Relaxed point defects in Al2SiN2C (Cmc21)

Each is one defect in a periodic cell, named by the atoms that it adds and removes. Nearby atoms may have rearranged, and its site needn't be the most stable one. Unless it was free, the lattice is the bulk crystal's, which may come from another functional.

Al in place of one N atom (Al25C12N23Si12, charge -5, atomic moments summing to 0.4 μB), loosely relaxed in r2SCAN:
72
Lattice="1.546 -8.0352 5.0223 1.546 -8.0352 -5.0223 9.2758 0 5.0223" pbc="T T T"
N 3.222 -8.973 -3.107
Al 2.966 -7.086 -2.485
Si 2.094 -4.87 -2.368
C 3.104 -12.395 -0.741
C 4.634 -4.386 -0.68
N 4.687 -9.866 -0.57
N 7.718 -9.863 -0.556
N 6.253 -7.153 -0.581
C 1.591 -4.31 -0.611
N 3.235 -7.249 -0.446
Al 1.611 -6.271 -0.159
Si 4.624 -11.629 -0.028
Al 3.112 -9 0.041
Al 4.695 -6.24 0.016
Al 7.859 -6.18 -0.01
Si 3.103 -3.546 0.001
Al 3.063 -14.346 0.117
Al 6.194 -8.91 0.053
Al 9.293 -8.904 0.054
C 7.687 -11.702 1.817
C 4.732 -11.591 1.804
Al 9.383 -5.38 1.792
C 3.075 -3.637 1.843
C 5.978 -3.517 1.811
N 6.278 -14.279 1.905
N 9.225 -9.064 1.927
N 3.073 -8.943 1.938
N 6.176 -8.845 1.947
N 1.557 -6.192 1.863
N 4.604 -6.179 1.934
N 7.428 -5.941 1.872
N 4.664 -0.817 1.939
Si 9.257 -12.468 2.418
Si 1.529 -4.463 2.442
Si 6.142 -12.563 2.476
Al 7.689 -9.866 2.52
Al 4.633 -9.824 2.539
Al 10.892 -9.805 2.512
Al 3.073 -7.133 2.467
Al 6.164 -7.061 2.547
Si 4.562 -4.458 2.477
Si 7.459 -4.28 2.48
Al 3.151 -1.805 2.538
Al 6.177 -1.732 2.548
Al 7.77 -15.128 2.553
Al 9.797 -7.445 2.719
N 10.778 -15.296 4.249
C 9.208 -12.386 4.241
N 3.15 -7.203 4.317
C 4.631 -4.4 4.327
C 7.693 -4.342 4.328
N 7.711 -9.861 4.445
N 10.85 -9.893 4.426
N 6.188 -7.159 4.431
N 4.668 -9.841 4.461
N 9.283 -1.804 4.46
N 9.245 -7.268 4.607
Si 10.768 -11.689 4.978
Si 7.701 -11.595 4.971
Al 4.603 -6.255 5.034
Al 7.747 -6.235 4.977
Si 6.149 -3.567 5.009
Si 9.298 -3.548 4.952
Al 9.299 -9.036 5.1
Al 3.096 -8.9 5.079
Al 6.197 -8.914 5.069
C 10.451 -11.513 6.765
C 9.268 -3.643 6.814
N 7.734 -6.166 6.904
N 9.261 -8.906 6.961
Al 9.285 -7.111 7.444
Al 10.798 -9.843 7.562

Al in place of one C atom (Al25C11N24Si12, charge -1), loosely relaxed in r2SCAN:
72
Lattice="1.546 -8.0352 5.0223 1.546 -8.0352 -5.0223 9.2758 0 5.0223" pbc="T T T"
N 3.054 -8.79 -3.08
N 1.527 -6.203 -3.095
Al 3.065 -7.052 -2.454
Al 4.634 -9.547 -2.346
C 1.512 -4.398 -0.79
C 3.039 -12.46 -0.622
N 7.732 -9.882 -0.577
N 6.193 -7.154 -0.568
N 3.085 -7.136 -0.555
N 4.636 -9.78 -0.439
Si 3.093 -3.518 -0.34
Si 4.637 -11.604 -0.101
Al 3.08 -14.305 0.02
Al 1.536 -6.207 0.032
Al 4.642 -6.213 0.031
Al 7.74 -6.235 0.024
Al 9.276 -8.971 0.058
Al 3.052 -8.905 0.073
Al 6.228 -8.921 0.066
C 4.634 -11.689 1.782
C 7.729 -11.678 1.81
C 6.274 -3.699 1.811
Al 3.096 -3.581 1.827
N 6.179 -14.248 1.932
N 3.046 -8.881 1.935
N 6.256 -8.92 1.93
N 9.288 -8.919 1.954
N 1.454 -6.324 1.957
N 4.719 -6.345 1.956
N 7.768 -6.221 1.952
Si 3.07 -12.495 2.397
Si 6.195 -12.499 2.397
Al 4.64 -9.789 2.393
Si 9.239 -12.494 2.464
Al 7.753 -9.861 2.542
Al 10.857 -9.846 2.517
Si 1.342 -4.597 2.549
Si 4.837 -4.615 2.549
Si 7.786 -4.473 2.468
Al 6.142 -1.847 2.515
Al 7.741 -15.101 2.564
Al 6.248 -7.185 2.573
Al 3.082 -7.111 2.556
Al 9.297 -7.145 2.566
C 6.219 -12.437 4.232
C 9.275 -12.428 4.324
N 4.64 -9.772 4.275
C 7.744 -4.397 4.326
N 10.823 -9.864 4.448
N 3.089 -7.162 4.448
C 4.689 -4.429 4.401
N 10.804 -15.238 4.461
N 7.725 -9.881 4.474
N 6.207 -7.184 4.46
N 9.28 -7.184 4.46
N 9.284 -1.832 4.471
Si 7.726 -11.634 4.971
Si 10.803 -11.606 4.99
Al 4.649 -6.271 5.043
Al 7.737 -6.243 5.041
Si 6.209 -3.585 4.99
Si 9.287 -3.585 4.97
Al 6.166 -8.963 5.067
Al 9.269 -8.96 5.075
Al 3.116 -8.946 5.054
C 10.826 -11.659 6.832
C 9.191 -3.66 6.834
N 9.242 -8.954 6.968
N 6.223 -8.806 6.971
N 7.725 -6.192 6.967
Al 10.81 -9.834 7.559
Al 9.216 -7.2 7.587

Si in place of one N atom (Al24C12N23Si13, charge +1), loosely relaxed in r2SCAN:
72
Lattice="1.546 -8.0352 5.0223 1.546 -8.0352 -5.0223 9.2758 0 5.0223" pbc="T T T"
N 3.054 -8.841 -3.086
Al 3.105 -7.075 -2.434
C 3.134 -12.348 -0.794
N 7.71 -9.874 -0.557
N 4.632 -9.828 -0.586
N 3.054 -7.152 -0.556
N 6.146 -7.16 -0.58
C 1.581 -4.283 -0.553
Al 3.058 -14.285 -0.445
Si 4.656 -11.565 -0.073
Al 3.079 -8.947 0.02
Al 6.175 -8.925 0.04
Al 9.25 -8.936 0.029
Al 7.717 -6.271 -0.003
Al 1.489 -6.22 -0.034
Al 4.622 -6.212 0.002
Si 3.152 -3.505 0.019
Si 10.362 -5.868 1.742
C 7.757 -11.706 1.817
C 4.767 -11.525 1.807
C 6.203 -3.659 1.823
C 3.134 -3.592 1.836
N 6.161 -14.211 1.934
N 9.22 -8.957 1.945
N 3.08 -8.928 1.912
N 6.196 -8.851 1.941
N 1.515 -6.192 1.939
N 4.584 -6.175 1.916
N 7.585 -6.247 1.949
N 4.649 -0.844 1.944
Si 1.561 -4.403 2.402
Si 6.223 -12.473 2.464
Si 9.285 -12.502 2.48
Al 7.688 -9.88 2.515
Al 10.796 -9.817 2.527
Al 4.68 -9.732 2.536
Al 3.077 -7.136 2.458
Si 7.703 -4.54 2.487
Si 4.641 -4.448 2.478
Al 6.169 -1.82 2.542
Al 3.088 -1.747 2.523
Al 7.709 -15.145 2.558
Al 6.078 -7.107 2.566
Si 3.346 -12.166 2.693
Al 8.984 -7.295 2.731
N 10.741 -15.267 4.294
C 6.184 -12.402 4.325
C 9.286 -12.438 4.346
N 3.105 -7.191 4.339
C 4.643 -4.377 4.337
C 7.746 -4.384 4.331
N 7.709 -9.88 4.45
N 9.265 -1.824 4.444
N 10.815 -9.887 4.47
N 4.642 -9.824 4.466
N 6.14 -7.153 4.457
N 9.183 -7.225 4.594
Si 10.86 -11.649 4.912
Si 7.738 -11.617 4.983
Al 4.586 -6.226 5.022
Si 6.187 -3.572 4.983
Si 9.256 -3.534 5.014
Al 9.256 -9.021 5.095
Al 3.076 -8.916 5.053
Al 6.19 -8.92 5.075
Al 7.659 -6.218 5.072
C 10.936 -11.944 6.811
C 9.263 -3.628 6.849
N 9.295 -9.008 6.959
N 7.691 -6.192 6.963
Al 9.217 -7.183 7.451
Al 10.844 -9.867 7.554

Si in place of one N atom (Al24C12N23Si13, charge +3), loosely relaxed in r2SCAN:
72
Lattice="1.546 -8.0352 5.0223 1.546 -8.0352 -5.0223 9.2758 0 5.0223" pbc="T T T"
N 3.079 -8.856 -3.062
Al 3.17 -7.119 -2.403
Al 3.046 -14.473 -0.843
N 4.642 -9.87 -0.56
N 7.718 -9.901 -0.55
N 6.163 -7.174 -0.574
C 4.647 -4.375 -0.645
C 3.113 -12.485 -0.524
N 3.074 -7.161 -0.527
C 1.59 -4.35 -0.535
Si 4.723 -11.569 0.015
Al 3.111 -8.967 0.041
Al 9.258 -8.992 0.023
Al 7.719 -6.278 0.004
Al 1.539 -6.245 0.041
Al 4.663 -6.219 0.024
Al 6.196 -8.94 0.053
Si 3.154 -3.535 0.06
C 7.774 -11.698 1.846
C 6.195 -3.665 1.846
C 4.804 -11.522 1.87
N 3.119 -8.952 1.927
N 9.279 -8.934 1.928
N 4.642 -6.19 1.939
C 3.107 -3.645 1.915
N 6.163 -14.208 1.961
N 6.228 -8.851 1.952
N 7.656 -6.215 1.968
N 4.655 -0.864 1.963
N 1.532 -6.257 2.101
Si 6.247 -12.47 2.516
Si 9.283 -12.521 2.488
Al 7.722 -9.858 2.529
Al 10.828 -9.822 2.524
Al 3.197 -7.198 2.465
Si 4.66 -4.472 2.517
Si 7.693 -4.503 2.52
Si 1.56 -4.444 2.476
Al 3.109 -1.77 2.55
Al 6.176 -1.834 2.546
Al 7.716 -15.161 2.561
Al 4.723 -9.74 2.581
Al 9.105 -7.227 2.569
Al 6.149 -7.118 2.587
Si 3.352 -12.159 2.724
N 10.707 -15.33 4.279
C 9.28 -12.449 4.356
N 3.13 -7.223 4.375
C 4.655 -4.404 4.372
C 7.757 -4.381 4.362
N 4.657 -9.857 4.514
N 7.734 -9.88 4.456
N 10.845 -9.886 4.455
N 6.167 -7.171 4.473
N 9.283 -7.177 4.457
N 9.289 -1.852 4.458
Si 10.778 -11.584 4.943
Si 7.74 -11.613 5.007
Al 9.278 -8.99 5.036
Al 7.697 -6.228 5.025
Si 6.197 -3.585 5.012
Si 9.279 -3.563 5.036
Al 3.099 -8.952 5.083
Al 6.21 -8.937 5.096
Al 4.621 -6.244 5.051
Si 11.859 -13.498 6.296
C 10.896 -11.844 6.842
N 9.301 -9.014 6.912
N 7.697 -6.206 6.932
C 9.298 -3.662 6.908
Al 9.134 -7.254 7.434
Al 10.856 -9.856 7.554

Si in place of one N atom (Al24C12N23Si13, charge +5), loosely relaxed in r2SCAN:
72
Lattice="1.546 -8.0352 5.0223 1.546 -8.0352 -5.0223 9.2758 0 5.0223" pbc="T T T"
Al 3.069 -7.076 -3.088
N 1.45 -6.203 -2.996
N 3.069 -8.935 -2.889
C 3.132 -12.524 -0.757
Al 3.07 -8.996 -0.793
C 1.532 -4.382 -0.695
N 4.654 -9.918 -0.64
N 7.683 -9.927 -0.601
N 6.153 -7.214 -0.56
N 3.077 -7.269 -0.159
Al 1.481 -6.225 -0.087
Al 4.674 -6.218 -0.09
Si 3.076 -3.586 -0.077
Si 4.615 -11.582 -0.035
Al 6.161 -8.98 0.034
Al 9.209 -8.986 0.021
Al 7.67 -6.271 0.012
Al 2.839 -14.296 0.162
Si 3.085 -7.449 1.613
C 4.606 -11.701 1.808
C 7.701 -11.726 1.781
C 3.081 -3.684 1.785
C 6.207 -3.667 1.773
N 6.137 -8.918 1.927
N 9.218 -8.919 1.902
N 7.679 -6.231 1.935
N 4.662 -0.879 1.907
N 6.232 -14.24 2.033
N 1.682 -6.306 2.019
N 4.481 -6.302 2.013
Si 9.235 -12.557 2.447
Al 10.677 -9.911 2.449
Si 7.722 -4.505 2.446
Si 1.479 -4.384 2.371
Si 4.686 -4.386 2.372
Si 3.064 -12.496 2.481
Si 6.183 -12.491 2.484
Al 7.699 -9.869 2.496
Al 3.191 -1.849 2.451
Al 6.19 -1.813 2.501
Al 7.775 -15.204 2.584
Al 4.704 -9.882 2.564
Al 6.154 -7.162 2.574
Al 9.196 -7.175 2.582
Al 3.082 -5.801 3.512
C 9.263 -12.466 4.304
C 6.167 -12.408 4.328
C 4.559 -4.492 4.269
C 7.714 -4.416 4.297
N 10.748 -15.254 4.449
N 7.732 -9.894 4.421
N 10.787 -9.946 4.374
N 4.61 -9.858 4.468
N 6.222 -7.203 4.452
N 9.28 -7.216 4.46
N 9.263 -1.836 4.45
Si 10.795 -11.651 4.935
Si 7.741 -11.612 4.934
N 3.072 -7.1 4.887
Si 6.177 -3.61 4.946
Si 9.24 -3.601 4.938
Al 6.217 -8.968 5.045
Al 9.276 -8.99 5.045
Al 7.762 -6.268 5.033
Al 3.066 -8.989 5.068
Al 4.856 -6.251 5.192
C 10.828 -11.705 6.799
C 9.22 -3.698 6.786
N 9.29 -8.915 6.943
N 7.752 -6.243 6.957
Al 10.714 -9.901 7.569
Al 9.279 -7.164 7.592

Si in place of one N atom (Al24C12N23Si13, charge -1), loosely relaxed in r2SCAN:
72
Lattice="1.546 -8.0352 5.0223 1.546 -8.0352 -5.0223 9.2758 0 5.0223" pbc="T T T"
N 3.172 -8.994 -3.079
Si 1.552 -6.273 -3.103
Al 3.326 -7.274 -2.342
C 3.098 -12.368 -0.755
C 4.637 -4.39 -0.69
N 4.66 -9.866 -0.57
N 7.723 -9.87 -0.555
N 6.21 -7.169 -0.561
C 1.546 -4.284 -0.627
N 3.182 -7.218 -0.453
Al 3.096 -14.301 -0.309
Al 1.547 -6.239 -0.152
Si 4.645 -11.605 -0.038
Al 4.685 -6.224 0.04
Al 7.766 -6.24 0.022
Si 3.111 -3.547 -0.023
Al 3.106 -8.992 0.069
Al 6.189 -8.938 0.056
Al 9.259 -8.912 0.052
C 7.723 -11.71 1.825
C 4.69 -11.596 1.822
C 3.13 -3.665 1.821
C 6.178 -3.648 1.832
N 9.194 -8.984 1.949
N 3.087 -8.929 1.942
N 1.546 -6.189 1.89
N 4.646 -6.188 1.938
N 6.282 -14.26 1.957
N 6.184 -8.868 1.955
N 7.638 -6.199 1.956
N 4.666 -0.861 1.958
Al 3.105 -7.13 2.438
Si 1.549 -4.433 2.418
Si 6.182 -12.516 2.469
Si 9.276 -12.485 2.482
Si 3.091 -12.279 2.528
Al 7.682 -9.888 2.528
Al 4.655 -9.793 2.544
Al 10.821 -9.802 2.515
Si 4.647 -4.472 2.483
Si 7.735 -4.455 2.47
Al 3.145 -1.85 2.53
Al 6.196 -1.805 2.542
Al 7.797 -15.156 2.573
Al 6.137 -7.108 2.578
Al 9.044 -7.262 2.677
N 10.767 -15.233 4.311
C 9.279 -12.417 4.348
N 3.15 -7.206 4.307
C 4.642 -4.397 4.347
C 7.739 -4.368 4.334
N 10.822 -9.845 4.441
N 7.717 -9.883 4.461
N 4.663 -9.846 4.467
N 6.176 -7.164 4.467
N 9.264 -1.789 4.479
N 9.188 -7.212 4.563
Si 7.726 -11.617 4.992
Si 10.829 -11.59 4.975
Al 4.609 -6.254 5.046
Si 6.185 -3.575 4.989
Si 9.266 -3.529 5.01
Al 9.264 -8.986 5.091
Al 3.105 -8.922 5.066
Al 6.197 -8.933 5.083
Al 7.694 -6.207 5.063
C 10.777 -11.586 6.839
C 9.258 -3.627 6.854
N 9.26 -8.908 6.961
N 7.734 -6.17 6.96
Al 9.261 -7.121 7.465
Al 10.797 -9.789 7.571

Si in place of one N atom (Al24C12N23Si13, charge -3), loosely relaxed in r2SCAN:
72
Lattice="1.546 -8.0352 5.0223 1.546 -8.0352 -5.0223 9.2758 0 5.0223" pbc="T T T"
N 3.136 -8.917 -3.087
Al 2.94 -7.012 -2.521
Si 2.27 -4.73 -2.209
C 3.103 -12.358 -0.761
C 4.646 -4.379 -0.678
N 7.713 -9.881 -0.567
N 4.658 -9.849 -0.573
N 6.219 -7.162 -0.57
N 3.121 -7.238 -0.503
C 1.608 -4.293 -0.539
Al 1.555 -6.246 -0.089
Al 3.09 -14.335 -0.045
Si 4.642 -11.604 -0.036
Al 3.089 -8.988 0.033
Al 9.262 -8.94 0.032
Al 4.638 -6.254 -0.015
Si 3.135 -3.521 0.042
Al 6.182 -8.927 0.053
Al 7.835 -6.225 0.059
Si 9.895 -5.199 1.703
C 7.752 -11.706 1.81
C 4.817 -11.559 1.796
C 6.09 -3.643 1.824
N 6.267 -14.271 1.904
N 3.064 -8.949 1.931
N 6.159 -8.882 1.949
N 9.196 -8.94 1.926
N 1.525 -6.191 1.895
N 4.572 -6.2 1.918
C 3.112 -3.615 1.865
N 4.661 -0.86 1.948
N 7.518 -6.221 1.974
Si 9.279 -12.501 2.435
Si 1.543 -4.433 2.429
Si 6.214 -12.541 2.466
Al 7.684 -9.867 2.517
Al 4.631 -9.822 2.543
Al 10.82 -9.779 2.48
Al 3.051 -7.144 2.467
Si 4.594 -4.476 2.48
Si 7.598 -4.468 2.465
Al 3.103 -1.775 2.542
Al 6.182 -1.807 2.528
Al 7.754 -15.158 2.562
Al 9.257 -7.167 2.602
Al 6.074 -7.136 2.572
N 10.793 -15.284 4.32
C 9.241 -12.436 4.276
N 3.128 -7.204 4.33
C 4.64 -4.408 4.332
C 7.726 -4.376 4.318
N 10.809 -9.847 4.394
N 7.715 -9.879 4.454
N 4.653 -9.838 4.478
N 6.161 -7.181 4.453
N 9.222 -7.216 4.525
N 9.267 -1.815 4.452
Si 10.763 -11.599 4.903
Si 7.727 -11.622 4.985
Al 4.606 -6.257 5.039
Al 7.704 -6.239 5.011
Si 6.177 -3.586 4.989
Si 9.288 -3.551 4.966
Al 9.271 -8.983 5.074
Al 3.085 -8.918 5.077
Al 6.191 -8.933 5.081
C 10.534 -11.581 6.717
C 9.26 -3.628 6.827
N 9.261 -8.918 6.95
N 7.732 -6.198 6.928
Al 10.799 -9.871 7.541
Al 9.265 -7.132 7.496

Si in place of one N atom (Al24C12N23Si13, charge +2, atomic moments summing to 0.5 μB), loosely relaxed in r2SCAN:
72
Lattice="1.546 -8.0352 5.0223 1.546 -8.0352 -5.0223 9.2758 0 5.0223" pbc="T T T"
N 3.072 -8.849 -3.068
Al 3.135 -7.092 -2.417
C 3.143 -12.371 -0.712
Al 3.06 -14.349 -0.646
N 4.649 -9.844 -0.572
N 6.159 -7.172 -0.575
N 7.725 -9.891 -0.55
N 3.065 -7.157 -0.539
C 1.596 -4.32 -0.535
Si 4.696 -11.566 -0.037
Al 3.102 -8.959 0.031
Al 9.265 -8.967 0.031
Al 6.195 -8.936 0.049
Al 7.72 -6.28 0.001
Al 1.524 -6.234 0.026
Al 4.647 -6.219 0.013
Si 3.167 -3.519 0.04
Si 10.356 -5.747 1.593
C 7.776 -11.713 1.831
C 4.793 -11.532 1.834
C 6.213 -3.668 1.834
N 6.17 -14.214 1.949
N 9.255 -8.963 1.944
N 3.107 -8.946 1.922
N 6.221 -8.858 1.95
N 4.618 -6.189 1.928
C 3.137 -3.614 1.869
N 1.533 -6.224 2.039
N 7.625 -6.241 1.962
N 4.665 -0.857 1.954
Si 1.577 -4.414 2.436
Si 6.246 -12.478 2.489
Si 9.298 -12.518 2.488
Al 7.711 -9.883 2.525
Al 10.821 -9.828 2.535
Al 3.14 -7.172 2.469
Si 4.661 -4.464 2.497
Si 7.708 -4.532 2.506
Al 3.109 -1.756 2.537
Al 6.182 -1.833 2.549
Al 7.721 -15.157 2.562
Al 4.709 -9.741 2.557
Al 6.115 -7.119 2.58
Si 3.364 -12.156 2.72
Al 9.021 -7.297 2.677
N 10.734 -15.297 4.302
C 6.199 -12.409 4.35
C 7.763 -4.389 4.347
C 9.299 -12.449 4.355
N 3.127 -7.209 4.361
C 4.659 -4.393 4.355
N 7.732 -9.885 4.456
N 10.836 -9.894 4.474
N 4.658 -9.842 4.488
N 6.165 -7.165 4.468
N 9.243 -7.207 4.54
N 9.287 -1.842 4.453
Si 10.846 -11.634 4.931
Si 7.753 -11.621 4.995
Al 4.612 -6.239 5.039
Si 6.203 -3.584 4.997
Si 9.274 -3.55 5.029
Al 9.278 -9.015 5.077
Al 3.095 -8.935 5.073
Al 6.209 -8.932 5.087
Al 7.687 -6.227 5.059
C 10.942 -11.928 6.828
N 9.309 -9.016 6.946
C 9.29 -3.648 6.876
N 7.707 -6.208 6.955
Al 9.193 -7.222 7.458
Al 10.861 -9.866 7.56

Si in place of one N atom (Al24C12N23Si13, charge +4, atomic moments summing to 0.5 μB), loosely relaxed in r2SCAN:
72
Lattice="1.546 -8.0352 5.0223 1.546 -8.0352 -5.0223 9.2758 0 5.0223" pbc="T T T"
N 3.089 -8.885 -3.067
Al 3.218 -7.182 -2.386
N 4.64 -9.882 -0.556
N 6.171 -7.182 -0.574
C 4.644 -4.382 -0.649
C 3.092 -12.478 -0.548
N 7.726 -9.891 -0.547
N 3.083 -7.168 -0.525
C 1.573 -4.359 -0.526
Si 4.711 -11.58 -0.009
Al 3.111 -8.975 0.043
Al 9.262 -8.977 0.036
Al 7.711 -6.27 -0.007
Al 4.674 -6.222 0.023
Al 6.198 -8.948 0.051
Al 1.549 -6.256 0.052
Si 3.157 -3.545 0.058
C 7.751 -11.699 1.847
C 6.195 -3.665 1.847
C 4.737 -11.61 1.861
N 3.119 -8.965 1.926
N 9.285 -8.919 1.937
N 4.676 -6.197 1.933
C 3.105 -3.659 1.91
N 6.16 -14.227 1.959
N 6.219 -8.879 1.95
N 7.716 -6.208 1.958
N 4.651 -0.872 1.96
N 1.548 -6.26 2.099
Si 6.236 -12.497 2.519
Si 9.268 -12.518 2.489
Al 7.727 -9.86 2.536
Al 10.827 -9.82 2.521
Al 3.232 -7.208 2.453
Si 4.663 -4.479 2.513
Si 7.687 -4.494 2.525
Si 1.551 -4.443 2.46
Al 3.118 -1.79 2.548
Al 7.722 -15.174 2.559
Al 4.715 -9.763 2.574
Al 9.128 -7.232 2.621
Al 6.18 -7.131 2.579
Al 6.172 -1.833 2.551
Si 3.264 -12.081 2.766
Al 1.556 -6.428 4.14
N 10.751 -15.285 4.328
C 9.271 -12.44 4.356
N 3.158 -7.231 4.363
C 4.651 -4.406 4.371
C 7.748 -4.38 4.363
N 4.658 -9.874 4.501
N 7.736 -9.88 4.461
N 10.836 -9.867 4.452
N 6.186 -7.175 4.465
N 9.288 -7.172 4.485
N 9.287 -1.847 4.463
Si 10.757 -11.551 4.915
Si 7.732 -11.609 5.008
Al 4.638 -6.252 5.043
Al 7.699 -6.226 5.038
Si 6.19 -3.578 5.012
Si 9.255 -3.557 5.046
Al 3.108 -8.957 5.079
Al 9.268 -8.982 5.054
Al 6.209 -8.941 5.09
Si 11.818 -13.4 6.21
C 10.882 -11.806 6.836
N 9.287 -8.99 6.932
N 7.695 -6.203 6.947
C 9.285 -3.66 6.91
Al 9.139 -7.232 7.455
Al 10.836 -9.813 7.566

Si in place of one N atom (Al24C12N23Si13, charge -2, atomic moments summing to 0.4 μB), loosely relaxed in r2SCAN:
72
Lattice="1.546 -8.0352 5.0223 1.546 -8.0352 -5.0223 9.2758 0 5.0223" pbc="T T T"
N 3.112 -8.868 -3.082
Al 3.054 -7.014 -2.435
Si 2.293 -4.742 -2.208
C 3.098 -12.334 -0.776
N 7.712 -9.879 -0.568
N 4.651 -9.85 -0.569
N 6.197 -7.17 -0.575
N 3.125 -7.237 -0.48
C 1.616 -4.315 -0.545
Al 3.034 -14.271 -0.157
Al 1.551 -6.252 -0.058
Si 4.645 -11.598 -0.039
Al 9.259 -8.941 0.02
Al 4.64 -6.247 0.01
Al 7.781 -6.245 0.025
Si 3.14 -3.522 0.039
Al 3.089 -8.991 0.052
Al 6.178 -8.933 0.052
Si 9.93 -5.259 1.723
C 7.774 -11.693 1.803
C 4.826 -11.575 1.802
C 6.092 -3.646 1.817
N 6.285 -14.261 1.904
N 6.162 -8.885 1.947
N 9.215 -8.917 1.922
N 1.523 -6.193 1.912
N 4.564 -6.199 1.938
N 7.512 -6.224 1.944
C 3.11 -3.602 1.86
N 4.658 -0.859 1.946
N 3.068 -8.949 1.951
Si 9.292 -12.501 2.433
Si 1.543 -4.422 2.418
Si 6.251 -12.522 2.458
Al 7.696 -9.858 2.511
Al 4.638 -9.828 2.547
Al 10.817 -9.781 2.486
Al 3.046 -7.145 2.493
Si 4.593 -4.467 2.481
Si 7.6 -4.473 2.451
Al 3.093 -1.761 2.542
Al 6.177 -1.812 2.527
Al 7.762 -15.162 2.558
Al 9.163 -7.167 2.632
Al 6.071 -7.138 2.567
N 10.772 -15.278 4.309
C 6.195 -12.417 4.338
C 9.246 -12.442 4.275
C 4.639 -4.402 4.332
C 7.727 -4.382 4.305
N 7.716 -9.878 4.447
N 10.807 -9.842 4.401
N 3.086 -7.175 4.381
N 6.154 -7.18 4.448
N 4.646 -9.836 4.48
N 9.217 -7.216 4.537
N 9.269 -1.821 4.45
Si 10.765 -11.591 4.896
Si 7.729 -11.621 4.98
Al 4.61 -6.248 5.037
Al 7.694 -6.235 5.02
Si 6.182 -3.583 4.979
Si 9.289 -3.56 4.955
Al 9.266 -8.989 5.077
Al 3.079 -8.916 5.073
Al 6.191 -8.935 5.078
C 10.563 -11.634 6.708
C 9.267 -3.623 6.817
N 7.734 -6.198 6.928
N 9.27 -8.942 6.95
Al 10.809 -9.901 7.539
Al 9.258 -7.15 7.48

Si in place of one N atom (Al24C12N23Si13, charge -4, atomic moments summing to 0.3 μB), loosely relaxed in r2SCAN:
72
Lattice="1.546 -8.0352 5.0223 1.546 -8.0352 -5.0223 9.2758 0 5.0223" pbc="T T T"
N 3.186 -8.946 -3.104
Al 2.94 -7.071 -2.469
Si 2.202 -4.788 -2.278
C 3.108 -12.373 -0.756
C 4.646 -4.386 -0.681
N 4.67 -9.861 -0.572
N 7.713 -9.872 -0.564
N 6.233 -7.165 -0.588
C 1.6 -4.306 -0.573
N 3.191 -7.243 -0.451
Al 1.594 -6.262 -0.102
Al 3.075 -14.335 0.008
Si 4.636 -11.615 -0.036
Al 3.101 -8.995 0.043
Al 6.185 -8.918 0.049
Al 9.269 -8.92 0.037
Al 4.68 -6.249 0.015
Al 7.832 -6.199 0.049
Si 3.123 -3.537 0.02
Si 9.719 -5.254 1.735
C 7.726 -11.698 1.811
C 4.783 -11.578 1.798
C 6.038 -3.583 1.818
N 6.266 -14.276 1.901
N 3.059 -8.954 1.942
N 9.199 -8.972 1.917
N 6.154 -8.872 1.944
N 1.53 -6.19 1.888
N 4.561 -6.192 1.937
N 7.383 -6.076 1.876
C 3.094 -3.624 1.851
N 4.664 -0.843 1.939
Si 9.271 -12.483 2.426
Si 1.534 -4.439 2.431
Si 6.191 -12.552 2.466
Al 7.686 -9.853 2.514
Al 4.628 -9.828 2.539
Al 10.85 -9.757 2.501
Al 3.049 -7.143 2.471
Si 4.578 -4.469 2.477
Si 7.528 -4.425 2.461
Al 3.128 -1.789 2.538
Al 6.177 -1.779 2.536
Al 7.757 -15.145 2.552
Al 6.097 -7.11 2.558
Al 9.64 -7.297 2.679
N 10.784 -15.274 4.302
C 9.231 -12.413 4.259
N 3.128 -7.205 4.331
C 4.636 -4.405 4.329
C 7.707 -4.363 4.317
N 7.716 -9.867 4.447
N 10.824 -9.868 4.417
N 6.168 -7.175 4.441
N 4.66 -9.845 4.464
N 9.27 -1.811 4.457
N 9.236 -7.229 4.568
Si 10.769 -11.639 4.932
Si 7.717 -11.609 4.979
Al 4.603 -6.259 5.036
Al 7.721 -6.236 4.985
Si 6.165 -3.577 4.993
Si 9.288 -3.554 4.959
Al 9.282 -8.997 5.086
Al 3.093 -8.916 5.075
Al 6.193 -8.927 5.073
C 10.495 -11.573 6.744
C 9.262 -3.62 6.823
N 7.729 -6.181 6.913
N 9.261 -8.916 6.959
Al 9.265 -7.12 7.481
Al 10.794 -9.871 7.556
